Relaxed structures: P63/mmc MoSe2(0001) on P-3m1 Ag2BaS2(0001)

7 cells of MoSe2(0001) on 4 of Ag2BaS2(0001), with [1-540] along [11-20]; the film is strained by −0.6% and −0.6% in the plane and +0.6% along its normal. The learned potential PET-MAD placed the film on the substrate, for up to three pairs of terminations. DFT then relaxed up to 6 Å on each side of the interface, with the rest of the substrate held and the rest of the film rigid, and the same atoms of each slab alone.

The strained slab of P63/mmc MoSe2(0001) alone (28 Mo and 56 Se atoms), relaxed in r2SCAN+rVV10:
84
Lattice="8.7052 0 0 -4.3526 7.5389 0 0 0 38.4" pbc="T T F"
Se 4.991 0.582 7.643
Se -0.605 1.659 7.643
Se 2.504 2.736 7.643
Se 5.613 3.813 7.643
Se 0.016 4.89 7.643
Se 3.125 5.967 7.643
Se -2.471 7.044 7.643
Mo 6.855 0.223 9.305
Mo 1.259 1.3 9.305
Mo 4.368 2.377 9.305
Mo -1.228 3.454 9.305
Mo 1.881 4.531 9.305
Mo 4.99 5.608 9.305
Mo -0.606 6.685 9.305
Se 4.991 0.582 10.969
Se -0.605 1.659 10.969
Se 2.504 2.736 10.969
Se 5.613 3.813 10.969
Se 0.017 4.89 10.969
Se 3.126 5.967 10.969
Se -2.471 7.044 10.969
Se 6.859 0.215 14.236
Se 1.263 1.292 14.236
Se 4.372 2.369 14.236
Se -1.224 3.446 14.236
Se 1.885 4.523 14.236
Se 4.994 5.6 14.236
Se -0.602 6.677 14.236
Mo 4.993 0.574 15.902
Mo -0.603 1.651 15.902
Mo 2.506 2.728 15.902
Mo 5.615 3.805 15.902
Mo 0.019 4.882 15.902
Mo 3.128 5.959 15.902
Mo -2.468 7.036 15.902
Se 6.859 0.215 17.568
Se 1.263 1.292 17.568
Se 4.372 2.369 17.568
Se -1.224 3.446 17.568
Se 1.885 4.523 17.568
Se 4.994 5.6 17.568
Se -0.602 6.677 17.568
Se 5.003 0.577 20.833
Se -0.593 1.654 20.833
Se 2.516 2.731 20.833
Se 5.625 3.808 20.833
Se 0.029 4.885 20.833
Se 3.138 5.962 20.833
Se -2.458 7.039 20.833
Mo 6.869 0.218 22.498
Mo 1.273 1.295 22.498
Mo 4.382 2.372 22.498
Mo -1.214 3.449 22.498
Mo 1.895 4.526 22.498
Mo 5.004 5.603 22.498
Mo -0.592 6.68 22.498
Se 5.004 0.576 24.164
Se -0.592 1.653 24.164
Se 2.517 2.73 24.164
Se 5.626 3.807 24.164
Se 0.03 4.884 24.164
Se 3.139 5.961 24.164
Se -2.457 7.038 24.164
Se 6.871 0.216 27.453
Se 1.275 1.293 27.453
Se 4.384 2.37 27.453
Se -1.212 3.447 27.453
Se 1.897 4.524 27.453
Se 5.006 5.601 27.453
Se -0.59 6.678 27.453
Mo 5.006 0.575 29.108
Mo -0.59 1.652 29.108
Mo 2.519 2.729 29.108
Mo 5.628 3.806 29.108
Mo 0.032 4.883 29.108
Mo 3.141 5.96 29.108
Mo -2.456 7.037 29.108
Se 6.873 0.217 30.769
Se 1.277 1.294 30.769
Se 4.386 2.371 30.769
Se -1.21 3.448 30.769
Se 1.899 4.525 30.769
Se 5.008 5.602 30.769
Se -0.588 6.679 30.769
